Relaxed crystal structures

Sc15Ta16O60(AsO4) (C2), relaxed in r2SCAN:
{"group": "C2", "cell": {"a": 19.258, "b": 11.361, "c": 11.19, "beta": 113.77}, "sites": [["Sc", "2a", 0, 0, 0], ["Sc", "4c", 0.0623, 0.1796, 0.249], ["Sc", "4c", 0.0631, 0.6774, 0.2543], ["Sc", "4c", 0.1255, 0.0011, 0.5002], ["Sc", "4c", 0.1254, 0.4967, 0.5], ["Sc", "4c", 0.1864, 0.6747, 0.7476], ["Sc", "4c", 0.1872, 0.177, 0.7513], ["Sc", "4c", 0.2497, 0.0011, 0.9991], ["Ta", "2b", 0, 0.2499, 0.5], ["Ta", "2b", 0, 0.7492, 0.5], ["Ta", "4c", 0.0609, 0.9276, 0.7482], ["Ta", "4c", 0.0627, 0.4262, 0.7519], ["Ta", "4c", 0.126, 0.2512, 0.0038], ["Ta", "4c", 0.1255, 0.7529, 0.9968], ["Ta", "4c", 0.1869, 0.9272, 0.2499], ["Ta", "4c", 0.1891, 0.4263, 0.252], ["Ta", "4c", 0.2494, 0.7482, 0.4991], ["As", "2a", 0, 0.5229, 0], ["O", "4c", 0.0154, 0.031, 0.8272], ["O", "4c", 0.0163, 0.536, 0.8253], ["O", "4c", 0.0304, 0.7857, 0.8424], ["O", "4c", 0.0309, 0.3912, 0.4056], ["O", "4c", 0.0316, 0.8919, 0.4076], ["O", "4c", 0.0325, 0.2848, 0.8441], ["O", "4c", 0.0466, 0.1466, 0.4218], ["O", "4c", 0.0474, 0.6457, 0.4241], ["O", "4c", 0.0743, 0.6443, 0.0734], ["O", "4c", 0.0788, 0.1446, 0.0779], ["O", "4c", 0.0928, 0.7842, 0.6576], ["O", "4c", 0.0933, 0.8905, 0.0933], ["O", "4c", 0.0936, 0.2849, 0.6567], ["O", "4c", 0.0999, 0.3855, 0.101], ["O", "4c", 0.1089, 0.0303, 0.6726], ["O", "4c", 0.1091, 0.5282, 0.6716], ["O", "4c", 0.1407, 0.0311, 0.3274], ["O", "4c", 0.1414, 0.5307, 0.3282], ["O", "4c", 0.1551, 0.8912, 0.9077], ["O", "4c", 0.1564, 0.3929, 0.9081], ["O", "4c", 0.1561, 0.7846, 0.3419], ["O", "4c", 0.1574, 0.2844, 0.3462], ["O", "4c", 0.1705, 0.6458, 0.9216], ["O", "4c", 0.1729, 0.1471, 0.9238], ["O", "4c", 0.2031, 0.644, 0.5767], ["O", "4c", 0.2037, 0.1453, 0.5792], ["O", "4c", 0.2172, 0.7827, 0.1557], ["O", "4c", 0.217, 0.8897, 0.59], ["O", "4c", 0.2196, 0.3906, 0.5946], ["O", "4c", 0.2223, 0.2823, 0.1593], ["O", "4c", 0.2343, 0.0287, 0.1721], ["O", "4c", 0.235, 0.5303, 0.1727]]}

LaSc15Ta16O64 (C2), relaxed in r2SCAN:
{"group": "C2", "cell": {"a": 19.354, "b": 11.397, "c": 11.205, "beta": 113.74}, "sites": [["La", "2a", 0, 0, 0], ["Sc", "2a", 0, 0.5183, 0], ["Sc", "4c", 0.0618, 0.2009, 0.2525], ["Sc", "4c", 0.0631, 0.7, 0.2468], ["Sc", "4c", 0.1228, 0.5202, 0.4962], ["Sc", "4c", 0.1254, 0.0164, 0.4971], ["Sc", "4c", 0.1845, 0.1929, 0.7474], ["Sc", "4c", 0.1883, 0.6946, 0.7501], ["Sc", "4c", 0.2494, 0.0184, 0.9995], ["Ta", "2b", 0, 0.2694, 0.5], ["Ta", "2b", 0, 0.7665, 0.5], ["Ta", "4c", 0.0625, 0.4476, 0.751], ["Ta", "4c", 0.0635, 0.9436, 0.7476], ["Ta", "4c", 0.126, 0.2715, 0.0009], ["Ta", "4c", 0.13, 0.7661, 0.0057], ["Ta", "4c", 0.188, 0.4477, 0.2502], ["Ta", "4c", 0.1945, 0.9447, 0.2602], ["Ta", "4c", 0.2484, 0.265, 0.4962], ["O", "4c", 0.0153, 0.5525, 0.8267], ["O", "4c", 0.0165, 0.0576, 0.8094], ["O", "4c", 0.0315, 0.3072, 0.8453], ["O", "4c", 0.0309, 0.4111, 0.4058], ["O", "4c", 0.0308, 0.9079, 0.4071], ["O", "4c", 0.0316, 0.8107, 0.8539], ["O", "4c", 0.0469, 0.6661, 0.4202], ["O", "4c", 0.0492, 0.1668, 0.4275], ["O", "4c", 0.0796, 0.6629, 0.0769], ["O", "4c", 0.082, 0.1732, 0.085], ["O", "4c", 0.0923, 0.3031, 0.659], ["O", "4c", 0.0931, 0.7996, 0.6579], ["O", "4c", 0.0953, 0.4142, 0.0938], ["O", "4c", 0.1048, 0.8945, 0.113], ["O", "4c", 0.1085, 0.5489, 0.6707], ["O", "4c", 0.1109, 0.044, 0.67], ["O", "4c", 0.141, 0.5513, 0.3266], ["O", "4c", 0.1426, 0.0484, 0.3271], ["O", "4c", 0.1553, 0.9112, 0.9102], ["O", "4c", 0.1564, 0.3045, 0.3407], ["O", "4c", 0.1555, 0.4139, 0.9072], ["O", "4c", 0.1598, 0.8023, 0.3494], ["O", "4c", 0.1707, 0.1651, 0.9228], ["O", "4c", 0.1731, 0.6642, 0.9217], ["O", "4c", 0.2028, 0.163, 0.576], ["O", "4c", 0.2045, 0.6617, 0.58], ["O", "4c", 0.2144, 0.4075, 0.5866], ["O", "4c", 0.2193, 0.9097, 0.5933], ["O", "4c", 0.2199, 0.3059, 0.1563], ["O", "4c", 0.2246, 0.8001, 0.1591], ["O", "4c", 0.2354, 0.0475, 0.1732], ["O", "4c", 0.235, 0.5496, 0.1721]]}

Sc15GaTa16O64 (C2), relaxed in r2SCAN:
{"group": "C2", "cell": {"a": 19.172, "b": 11.37, "c": 11.171, "beta": 114.09}, "sites": [["Sc", "2a", 0, 0, 0], ["Sc", "4c", 0.0627, 0.1757, 0.2511], ["Sc", "4c", 0.0626, 0.6758, 0.2484], ["Sc", "4c", 0.1248, 0.5013, 0.5017], ["Sc", "4c", 0.1258, 0.9996, 0.5013], ["Sc", "4c", 0.1872, 0.1778, 0.7497], ["Sc", "4c", 0.1887, 0.6787, 0.7515], ["Sc", "4c", 0.2499, 0.9999, 0.9995], ["Ga", "2a", 0, 0.5035, 0], ["Ta", "2b", 0, 0.2507, 0.5], ["Ta", "2b", 0, 0.7495, 0.5], ["Ta", "4c", 0.0617, 0.429, 0.7514], ["Ta", "4c", 0.0626, 0.9271, 0.7497], ["Ta", "4c", 0.123, 0.2503, 0.9975], ["Ta", "4c", 0.1245, 0.7481, 0.9998], ["Ta", "4c", 0.1844, 0.4285, 0.2462], ["Ta", "4c", 0.1874, 0.927, 0.2497], ["Ta", "4c", 0.2496, 0.2511, 0.4988], ["O", "4c", 0.0161, 0.0298, 0.8281], ["O", "4c", 0.0156, 0.5266, 0.8369], ["O", "4c", 0.0308, 0.2835, 0.8389], ["O", "4c", 0.0314, 0.3934, 0.4073], ["O", "4c", 0.0313, 0.784, 0.8417], ["O", "4c", 0.0313, 0.8919, 0.4077], ["O", "4c", 0.0453, 0.6459, 0.4196], ["O", "4c", 0.0466, 0.1466, 0.423], ["O", "4c", 0.077, 0.6432, 0.0749], ["O", "4c", 0.078, 0.1466, 0.0778], ["O", "4c", 0.0887, 0.3967, 0.0862], ["O", "4c", 0.0932, 0.8904, 0.0923], ["O", "4c", 0.0939, 0.2873, 0.6574], ["O", "4c", 0.0943, 0.7857, 0.6564], ["O", "4c", 0.1084, 0.533, 0.6737], ["O", "4c", 0.1093, 0.0311, 0.6726], ["O", "4c", 0.1401, 0.5312, 0.3281], ["O", "4c", 0.141, 0.0301, 0.3282], ["O", "4c", 0.1551, 0.286, 0.3409], ["O", "4c", 0.1562, 0.392, 0.9067], ["O", "4c", 0.1561, 0.7851, 0.3432], ["O", "4c", 0.1566, 0.8908, 0.907], ["O", "4c", 0.171, 0.1467, 0.9221], ["O", "4c", 0.172, 0.6464, 0.9221], ["O", "4c", 0.2031, 0.1477, 0.577], ["O", "4c", 0.2035, 0.6475, 0.5787], ["O", "4c", 0.2162, 0.2871, 0.1558], ["O", "4c", 0.2184, 0.7846, 0.1575], ["O", "4c", 0.2186, 0.3924, 0.5928], ["O", "4c", 0.2205, 0.8935, 0.5949], ["O", "4c", 0.2333, 0.5315, 0.1719], ["O", "4c", 0.2338, 0.0308, 0.1719]]}

TlSc15Ta16O64 (C2), relaxed in r2SCAN:
{"group": "C2", "cell": {"a": 19.266, "b": 11.405, "c": 11.203, "beta": 113.99}, "sites": [["Tl", "2a", 0, 0, 0], ["Sc", "2a", 0, 0.5038, 0], ["Sc", "4c", 0.0624, 0.1837, 0.2514], ["Sc", "4c", 0.0626, 0.6826, 0.2487], ["Sc", "4c", 0.1242, 0.5051, 0.4985], ["Sc", "4c", 0.1248, 0.0034, 0.4983], ["Sc", "4c", 0.1869, 0.1804, 0.7487], ["Sc", "4c", 0.188, 0.6804, 0.7502], ["Sc", "4c", 0.2495, 0.0046, 0.9995], ["Ta", "2b", 0, 0.2543, 0.5], ["Ta", "2b", 0, 0.753, 0.5], ["Ta", "4c", 0.0624, 0.4322, 0.75], ["Ta", "4c", 0.0635, 0.9297, 0.7488], ["Ta", "4c", 0.1261, 0.2563, 0.9998], ["Ta", "4c", 0.1261, 0.7522, 0.0009], ["Ta", "4c", 0.1878, 0.4325, 0.2502], ["Ta", "4c", 0.1901, 0.9311, 0.2539], ["Ta", "4c", 0.2497, 0.2529, 0.4986], ["O", "4c", 0.0163, 0.0386, 0.8182], ["O", "4c", 0.0157, 0.5354, 0.8273], ["O", "4c", 0.0312, 0.3963, 0.4071], ["O", "4c", 0.031, 0.8948, 0.4078], ["O", "4c", 0.0315, 0.2908, 0.8434], ["O", "4c", 0.032, 0.7896, 0.8445], ["O", "4c", 0.0466, 0.6508, 0.4213], ["O", "4c", 0.0475, 0.1515, 0.4241], ["O", "4c", 0.0787, 0.6494, 0.0773], ["O", "4c", 0.0815, 0.1565, 0.0825], ["O", "4c", 0.0933, 0.289, 0.658], ["O", "4c", 0.0939, 0.7874, 0.6571], ["O", "4c", 0.0947, 0.3982, 0.0929], ["O", "4c", 0.0972, 0.8889, 0.0991], ["O", "4c", 0.1089, 0.5345, 0.6714], ["O", "4c", 0.11, 0.0325, 0.6711], ["O", "4c", 0.1412, 0.0345, 0.3268], ["O", "4c", 0.141, 0.5356, 0.3275], ["O", "4c", 0.1565, 0.29, 0.342], ["O", "4c", 0.1563, 0.3979, 0.907], ["O", "4c", 0.156, 0.8962, 0.9085], ["O", "4c", 0.1573, 0.7889, 0.3449], ["O", "4c", 0.1717, 0.1514, 0.9221], ["O", "4c", 0.1723, 0.6501, 0.9219], ["O", "4c", 0.2032, 0.1504, 0.5766], ["O", "4c", 0.2038, 0.6497, 0.5786], ["O", "4c", 0.2174, 0.3954, 0.5908], ["O", "4c", 0.2188, 0.8962, 0.5923], ["O", "4c", 0.2198, 0.291, 0.1571], ["O", "4c", 0.2199, 0.7881, 0.1582], ["O", "4c", 0.2344, 0.034, 0.1725], ["O", "4c", 0.2345, 0.5353, 0.1725]]}

Sc15Ta16SbO64 (C2), relaxed in r2SCAN:
{"group": "C2", "cell": {"a": 19.303, "b": 11.382, "c": 11.203, "beta": 113.83}, "sites": [["Sc", "2a", 0, 0, 0], ["Sc", "4c", 0.0625, 0.1799, 0.2482], ["Sc", "4c", 0.0627, 0.6798, 0.2532], ["Sc", "4c", 0.1241, 0.0011, 0.4982], ["Sc", "4c", 0.1253, 0.4977, 0.4982], ["Sc", "4c", 0.1859, 0.6749, 0.7478], ["Sc", "4c", 0.1879, 0.1763, 0.7507], ["Sc", "4c", 0.2499, 0.5004, 1], ["Ta", "2b", 0, 0.2487, 0.5], ["Ta", "2b", 0, 0.7499, 0.5], ["Ta", "4c", 0.0619, 0.928, 0.7498], ["Ta", "4c", 0.0635, 0.4249, 0.7491], ["Ta", "4c", 0.1258, 0.7524, 0.9992], ["Ta", "4c", 0.1275, 0.2493, 0.0036], ["Ta", "4c", 0.1875, 0.9281, 0.2502], ["Ta", "4c", 0.1917, 0.4266, 0.2557], ["Ta", "4c", 0.2493, 0.7477, 0.4982], ["Sb", "2a", 0, 0.5004, 0], ["O", "4c", 0.0155, 0.0319, 0.8271], ["O", "4c", 0.0162, 0.5361, 0.8172], ["O", "4c", 0.0309, 0.3901, 0.4069], ["O", "4c", 0.0311, 0.7867, 0.8437], ["O", "4c", 0.0312, 0.892, 0.4067], ["O", "4c", 0.0324, 0.2869, 0.847], ["O", "4c", 0.0466, 0.1467, 0.421], ["O", "4c", 0.0481, 0.647, 0.4254], ["O", "4c", 0.079, 0.1455, 0.0776], ["O", "4c", 0.0788, 0.6496, 0.0797], ["O", "4c", 0.0927, 0.7843, 0.6582], ["O", "4c", 0.0936, 0.283, 0.6569], ["O", "4c", 0.0943, 0.8933, 0.0935], ["O", "4c", 0.1014, 0.384, 0.1039], ["O", "4c", 0.1087, 0.0302, 0.6716], ["O", "4c", 0.1101, 0.5271, 0.6707], ["O", "4c", 0.1408, 0.0317, 0.3271], ["O", "4c", 0.142, 0.5305, 0.3276], ["O", "4c", 0.1555, 0.8933, 0.9075], ["O", "4c", 0.1561, 0.3926, 0.9086], ["O", "4c", 0.1565, 0.7853, 0.3416], ["O", "4c", 0.1581, 0.2844, 0.3465], ["O", "4c", 0.1708, 0.6463, 0.9222], ["O", "4c", 0.1728, 0.1464, 0.9228], ["O", "4c", 0.2031, 0.6447, 0.5765], ["O", "4c", 0.2038, 0.1446, 0.5791], ["O", "4c", 0.216, 0.8897, 0.5888], ["O", "4c", 0.2193, 0.3912, 0.5934], ["O", "4c", 0.2188, 0.7853, 0.1564], ["O", "4c", 0.2226, 0.2824, 0.1592], ["O", "4c", 0.2345, 0.0301, 0.1722], ["O", "4c", 0.2354, 0.5298, 0.173]]}

Sc15InTa16O64 (C2), relaxed in r2SCAN:
{"group": "C2", "cell": {"a": 19.238, "b": 11.393, "c": 11.195, "beta": 114.02}, "sites": [["Sc", "2a", 0, 0, 0], ["Sc", "4c", 0.0625, 0.1776, 0.2495], ["Sc", "4c", 0.0626, 0.6785, 0.251], ["Sc", "4c", 0.1248, 0.0005, 0.4995], ["Sc", "4c", 0.1249, 0.4999, 0.4992], ["Sc", "4c", 0.1874, 0.677, 0.7495], ["Sc", "4c", 0.1877, 0.1767, 0.7502], ["Sc", "4c", 0.2497, 0.5005, 0.9998], ["In", "2a", 0, 0.5003, 0], ["Ta", "2b", 0, 0.2494, 0.5], ["Ta", "2b", 0, 0.75, 0.5], ["Ta", "4c", 0.0625, 0.9278, 0.7499], ["Ta", "4c", 0.063, 0.4267, 0.7494], ["Ta", "4c", 0.1252, 0.2492, 0.0001], ["Ta", "4c", 0.1256, 0.7511, 0.9999], ["Ta", "4c", 0.1882, 0.4273, 0.2511], ["Ta", "4c", 0.1877, 0.928, 0.2501], ["Ta", "4c", 0.25, 0.2496, 0.5004], ["O", "4c", 0.0158, 0.0308, 0.8276], ["O", "4c", 0.0161, 0.5318, 0.824], ["O", "4c", 0.0311, 0.3915, 0.4076], ["O", "4c", 0.0314, 0.7858, 0.8429], ["O", "4c", 0.0313, 0.8921, 0.4073], ["O", "4c", 0.0316, 0.285, 0.8429], ["O", "4c", 0.0466, 0.1466, 0.4219], ["O", "4c", 0.0469, 0.6469, 0.4228], ["O", "4c", 0.0785, 0.1459, 0.0776], ["O", "4c", 0.0799, 0.6492, 0.0799], ["O", "4c", 0.0938, 0.2845, 0.6571], ["O", "4c", 0.0936, 0.7852, 0.6575], ["O", "4c", 0.0942, 0.8929, 0.0928], ["O", "4c", 0.0946, 0.3891, 0.0943], ["O", "4c", 0.109, 0.0306, 0.6719], ["O", "4c", 0.1094, 0.53, 0.6717], ["O", "4c", 0.141, 0.0311, 0.3278], ["O", "4c", 0.1408, 0.5306, 0.327], ["O", "4c", 0.1562, 0.3921, 0.9077], ["O", "4c", 0.1564, 0.7857, 0.3425], ["O", "4c", 0.1563, 0.8929, 0.9072], ["O", "4c", 0.1565, 0.2852, 0.3434], ["O", "4c", 0.1719, 0.1464, 0.9221], ["O", "4c", 0.1717, 0.6471, 0.9221], ["O", "4c", 0.2033, 0.6466, 0.5772], ["O", "4c", 0.2035, 0.1464, 0.5781], ["O", "4c", 0.2185, 0.892, 0.5922], ["O", "4c", 0.2189, 0.2849, 0.1576], ["O", "4c", 0.2187, 0.3922, 0.5924], ["O", "4c", 0.2193, 0.7861, 0.1574], ["O", "4c", 0.2343, 0.031, 0.1724], ["O", "4c", 0.2341, 0.5304, 0.1723]]}

YSc15Ta16O64 (C2), relaxed in r2SCAN:
{"group": "C2", "cell": {"a": 19.301, "b": 11.382, "c": 11.195, "beta": 113.88}, "sites": [["Y", "2a", 0, 0, 0], ["Sc", "2a", 0, 0.5101, 0], ["Sc", "4c", 0.0622, 0.1898, 0.2512], ["Sc", "4c", 0.0626, 0.6898, 0.2483], ["Sc", "4c", 0.1238, 0.511, 0.498], ["Sc", "4c", 0.1252, 0.0091, 0.4984], ["Sc", "4c", 0.1859, 0.1859, 0.7486], ["Sc", "4c", 0.1879, 0.687, 0.7503], ["Sc", "4c", 0.2498, 0.0101, 0.9997], ["Ta", "2b", 0, 0.2604, 0.5], ["Ta", "2b", 0, 0.759, 0.5], ["Ta", "4c", 0.0625, 0.4385, 0.7505], ["Ta", "4c", 0.0631, 0.9365, 0.7489], ["Ta", "4c", 0.1254, 0.2613, 0.0004], ["Ta", "4c", 0.1277, 0.759, 0.0033], ["Ta", "4c", 0.1877, 0.4384, 0.2501], ["Ta", "4c", 0.1915, 0.9372, 0.2555], ["Ta", "4c", 0.2493, 0.2581, 0.4981], ["O", "4c", 0.0163, 0.0454, 0.8187], ["O", "4c", 0.0157, 0.5428, 0.8273], ["O", "4c", 0.0313, 0.2971, 0.8441], ["O", "4c", 0.031, 0.4025, 0.4065], ["O", "4c", 0.0312, 0.7999, 0.8497], ["O", "4c", 0.031, 0.9008, 0.4071], ["O", "4c", 0.0467, 0.6573, 0.4211], ["O", "4c", 0.0479, 0.1575, 0.4247], ["O", "4c", 0.0791, 0.6557, 0.0777], ["O", "4c", 0.0802, 0.1599, 0.0811], ["O", "4c", 0.093, 0.2951, 0.6581], ["O", "4c", 0.0932, 0.7931, 0.6579], ["O", "4c", 0.0945, 0.4038, 0.0933], ["O", "4c", 0.1002, 0.8948, 0.1029], ["O", "4c", 0.1087, 0.5408, 0.6713], ["O", "4c", 0.1099, 0.0384, 0.6708], ["O", "4c", 0.1408, 0.5419, 0.3271], ["O", "4c", 0.1419, 0.0406, 0.3276], ["O", "4c", 0.1564, 0.2957, 0.3418], ["O", "4c", 0.1558, 0.4038, 0.9072], ["O", "4c", 0.156, 0.9022, 0.9082], ["O", "4c", 0.1581, 0.7947, 0.3458], ["O", "4c", 0.1712, 0.1567, 0.9225], ["O", "4c", 0.1722, 0.6563, 0.922], ["O", "4c", 0.2031, 0.1555, 0.5768], ["O", "4c", 0.2038, 0.655, 0.5789], ["O", "4c", 0.2164, 0.4005, 0.5894], ["O", "4c", 0.2192, 0.2963, 0.1568], ["O", "4c", 0.219, 0.9017, 0.593], ["O", "4c", 0.2218, 0.7934, 0.1587], ["O", "4c", 0.2352, 0.0401, 0.1729], ["O", "4c", 0.2345, 0.541, 0.1723]]}

BiSc15Ta16O64 (C2), relaxed in r2SCAN:
{"group": "C2", "cell": {"a": 19.318, "b": 11.402, "c": 11.208, "beta": 113.84}, "sites": [["Bi", "2a", 0, 0, 0], ["Sc", "2a", 0, 0.5075, 0], ["Sc", "4c", 0.0623, 0.1888, 0.2526], ["Sc", "4c", 0.0627, 0.688, 0.2476], ["Sc", "4c", 0.1235, 0.509, 0.4974], ["Sc", "4c", 0.1251, 0.0057, 0.4974], ["Sc", "4c", 0.1855, 0.1825, 0.7475], ["Sc", "4c", 0.1882, 0.6836, 0.7504], ["Sc", "4c", 0.2495, 0.0081, 0.9995], ["Ta", "2b", 0, 0.2581, 0.5], ["Ta", "2b", 0, 0.7559, 0.5], ["Ta", "4c", 0.0622, 0.4362, 0.7503], ["Ta", "4c", 0.0638, 0.9323, 0.7481], ["Ta", "4c", 0.1263, 0.261, 0], ["Ta", "4c", 0.1283, 0.7557, 0.0039], ["Ta", "4c", 0.1879, 0.4365, 0.2503], ["Ta", "4c", 0.1927, 0.9339, 0.2573], ["Ta", "4c", 0.249, 0.2551, 0.4974], ["O", "4c", 0.0154, 0.5402, 0.8269], ["O", "4c", 0.0164, 0.045, 0.8125], ["O", "4c", 0.0314, 0.2954, 0.8444], ["O", "4c", 0.0311, 0.4, 0.4065], ["O", "4c", 0.0308, 0.8973, 0.4073], ["O", "4c", 0.0322, 0.796, 0.8491], ["O", "4c", 0.0467, 0.6547, 0.4207], ["O", "4c", 0.0486, 0.1555, 0.4263], ["O", "4c", 0.0792, 0.6526, 0.0772], ["O", "4c", 0.0812, 0.1615, 0.0834], ["O", "4c", 0.0926, 0.2922, 0.6586], ["O", "4c", 0.0935, 0.7896, 0.6574], ["O", "4c", 0.095, 0.4027, 0.0935], ["O", "4c", 0.1021, 0.8879, 0.1068], ["O", "4c", 0.1087, 0.5378, 0.6711], ["O", "4c", 0.1106, 0.034, 0.6702], ["O", "4c", 0.141, 0.5398, 0.327], ["O", "4c", 0.1421, 0.0377, 0.3269], ["O", "4c", 0.1565, 0.2935, 0.3413], ["O", "4c", 0.1557, 0.4023, 0.9073], ["O", "4c", 0.1558, 0.9002, 0.9094], ["O", "4c", 0.1587, 0.7918, 0.3473], ["O", "4c", 0.1709, 0.1545, 0.9224], ["O", "4c", 0.1729, 0.6536, 0.9221], ["O", "4c", 0.203, 0.1527, 0.5761], ["O", "4c", 0.2041, 0.6519, 0.5794], ["O", "4c", 0.2155, 0.3974, 0.5882], ["O", "4c", 0.2191, 0.8991, 0.5928], ["O", "4c", 0.2197, 0.2945, 0.1566], ["O", "4c", 0.223, 0.7898, 0.1592], ["O", "4c", 0.2351, 0.037, 0.1729], ["O", "4c", 0.2348, 0.5385, 0.1724]]}
